Relaxed structures from a DFT study of the gas-phase abstraction MoBr4 + SiH3 → MoBr3 + SiH3Br

They can include metastable forms and fragments. Learned potentials proposed many of the starting structures.

The products' complex (4 Br, 3 H, 1 Mo and 1 Si atoms, quartet), relaxed in ωB97X-D3(BJ):
9
pbc="F F F"
Mo 0.702 0.575 1.716
Br -0.888 2.296 1.189
Br -0.086 -1.696 1.501
Br 1.463 0.513 -0.882
Br 1.214 0.838 4.047
Si -0.369 -0.509 -1.752
H -0.416 0.028 -3.129
H -0.095 -1.955 -1.744
H -1.525 -0.091 -0.945

The reactants' complex (4 Br, 3 H, 1 Mo and 1 Si atoms, quartet), relaxed in ωB97X-D3(BJ):
9
pbc="F F F"
Mo 0.608 -0.227 -1.129
Br 0.694 -2.281 0.085
Br -1.62 0.416 -1.702
Br 1.829 1.529 -0.068
Br 1.744 -0.645 -3.217
Si -0.661 0.245 1.225
H -1.806 -0.685 1.295
H 0.315 -0.008 2.304
H -1.103 1.655 1.207
